Relaxed structures from a DFT study of SiH2I adsorbed on Si-terminated Mo5Si3(110)

They can include metastable forms and reference structures, such as a clean host or a free molecule. Learned potentials proposed many of the starting structures, and made any amorphous part.

A slab (H2IMo30Si25), relaxed in rev-vdW-DF2 with the first 21 atoms held:
58
Lattice="10.0396 0 0 -0.743 10.012 0 0 0 22.5" pbc="T T F"
Si 9.141 0.834 6
Si 7.344 2.503 6
Si 5.547 4.172 6
Si 3.75 5.84 6
Si 1.953 7.509 6
Si 0.156 9.178 6
Mo 6.842 0.161 7.01
Mo 1.4 1.508 7.01
Mo 3.248 3.498 7.01
Mo 7.846 4.845 7.01
Mo -0.346 6.835 7.01
Mo 4.251 8.183 7.01
Si 4.121 0.834 7.129
Si 0.527 4.172 7.129
Si 6.973 7.509 7.129
Mo 8.93 2.409 8.058
Mo 5.758 2.597 8.058
Mo 5.335 5.746 8.058
Mo 2.164 5.935 8.058
Mo 1.741 9.083 8.058
Mo 8.61 9.272 8.058
Mo 5.002 0.013 9.419
Si 0.784 0.843 9.399
Si 7.469 0.834 9.378
Si 3.866 4.162 9.386
Si 7.219 4.171 9.38
Mo -0.358 4.99 9.421
Mo 7.853 6.689 9.428
Si 0.279 7.511 9.38
Si 3.624 7.51 9.378
Mo 6.089 8.327 9.427
Mo 3.233 1.657 9.451
Mo 1.412 3.347 9.458
Mo 8.96 2.406 10.736
Mo 5.735 2.587 10.731
Mo 5.334 5.746 10.716
Mo 2.153 5.912 10.727
Mo 1.734 9.117 10.741
Mo 8.606 9.268 10.719
Mo 6.812 0.141 11.72
Mo 7.849 4.846 11.733
Mo -0.361 6.809 11.726
Mo 4.252 8.188 11.729
Si 4.143 0.811 11.81
Si 0.501 4.192 11.815
Si 6.97 7.504 11.834
Mo 1.373 1.493 11.936
Mo 3.27 3.527 11.858
Si 7.338 2.495 12.735
Si 1.947 7.508 12.735
Si 9.073 0.789 12.774
Si 5.581 4.18 12.774
Si 3.755 5.876 12.772
Si 0.12 9.117 12.782
H 1.377 1.587 13.772
Si 2.49 2.752 14.049
H 1.653 3.522 15.025
I 3.978 1.395 15.546

A slab (H2IMo30Si25), relaxed in rev-vdW-DF2 with the first 21 atoms held:
58
Lattice="10.0396 0 0 -0.743 10.012 0 0 0 22.5" pbc="T T F"
Si 9.141 0.834 6
Si 7.344 2.503 6
Si 5.547 4.172 6
Si 3.75 5.84 6
Si 1.953 7.509 6
Si 0.156 9.178 6
Mo 6.842 0.161 7.01
Mo 1.4 1.508 7.01
Mo 3.248 3.498 7.01
Mo 7.846 4.845 7.01
Mo -0.346 6.835 7.01
Mo 4.251 8.183 7.01
Si 4.121 0.834 7.129
Si 0.527 4.172 7.129
Si 6.973 7.509 7.129
Mo 8.93 2.409 8.058
Mo 5.758 2.597 8.058
Mo 5.335 5.746 8.058
Mo 2.164 5.935 8.058
Mo 1.741 9.083 8.058
Mo 8.61 9.272 8.058
Mo 5.002 0.013 9.418
Si 0.784 0.843 9.399
Si 7.469 0.833 9.378
Si 3.866 4.161 9.386
Si 7.219 4.171 9.38
Mo -0.358 4.99 9.421
Mo 7.854 6.689 9.428
Si 0.278 7.512 9.38
Si 3.625 7.51 9.378
Mo 6.089 8.327 9.427
Mo 3.232 1.657 9.451
Mo 1.412 3.347 9.458
Mo 8.96 2.406 10.737
Mo 5.736 2.587 10.731
Mo 5.334 5.745 10.716
Mo 2.153 5.912 10.727
Mo 1.734 9.117 10.742
Mo 8.606 9.269 10.719
Mo 6.812 0.141 11.72
Mo 7.849 4.846 11.733
Mo -0.361 6.809 11.726
Mo 4.252 8.188 11.729
Si 4.143 0.81 11.81
Si 0.5 4.193 11.815
Si 6.97 7.504 11.834
Mo 1.373 1.493 11.936
Mo 3.27 3.526 11.859
Si 7.338 2.495 12.735
Si 1.947 7.508 12.735
Si 9.073 0.789 12.774
Si 5.581 4.18 12.773
Si 3.755 5.876 12.772
Si 0.12 9.116 12.781
H 1.371 1.591 13.772
Si 2.491 2.75 14.05
H 1.658 3.521 15.028
I 3.975 1.38 15.54

A slab (H2IMo30Si25), relaxed in rev-vdW-DF2 with the first 21 atoms held:
58
Lattice="10.0396 0 0 -0.743 10.012 0 0 0 22.5" pbc="T T F"
Si 9.141 0.834 6
Si 7.344 2.503 6
Si 5.547 4.172 6
Si 3.75 5.84 6
Si 1.953 7.509 6
Si 0.156 9.178 6
Mo 6.842 0.161 7.01
Mo 1.4 1.508 7.01
Mo 3.248 3.498 7.01
Mo 7.846 4.845 7.01
Mo -0.346 6.835 7.01
Mo 4.251 8.183 7.01
Si 4.121 0.834 7.129
Si 0.527 4.172 7.129
Si 6.973 7.509 7.129
Mo 8.93 2.409 8.058
Mo 5.758 2.597 8.058
Mo 5.335 5.746 8.058
Mo 2.164 5.935 8.058
Mo 1.741 9.083 8.058
Mo 8.61 9.272 8.058
Mo 5.006 0.015 9.425
Si 0.771 0.837 9.375
Si 7.47 0.835 9.373
Mo 3.242 1.658 9.424
Mo 1.412 3.357 9.426
Si 3.876 4.174 9.376
Si 7.233 4.183 9.388
Mo -0.355 4.998 9.446
Mo 7.861 6.688 9.443
Si 0.266 7.494 9.41
Si 3.628 7.505 9.377
Mo 6.095 8.329 9.427
Mo 8.935 2.43 10.723
Mo 5.761 2.589 10.726
Mo 5.368 5.757 10.721
Mo 2.125 5.94 10.742
Mo 1.752 9.097 10.694
Mo 8.616 9.233 10.74
Mo 6.84 0.129 11.716
Mo 1.413 1.551 11.714
Mo 3.234 3.504 11.72
Mo 4.288 8.197 11.719
Si 4.122 0.838 11.831
Si 0.518 4.181 11.82
Mo 7.822 4.776 11.849
Si 6.987 7.495 11.826
Mo -0.32 6.883 11.947
Si 9.15 0.837 12.722
Si 3.755 5.852 12.73
Si 7.307 2.416 12.801
Si 5.493 4.166 12.763
Si 2.033 7.575 12.755
Si 0.222 9.277 12.754
Si 8.272 4.436 14.295
H 9.436 3.608 14.768
I 9.386 6.802 14.827
H 7.251 4.401 15.391
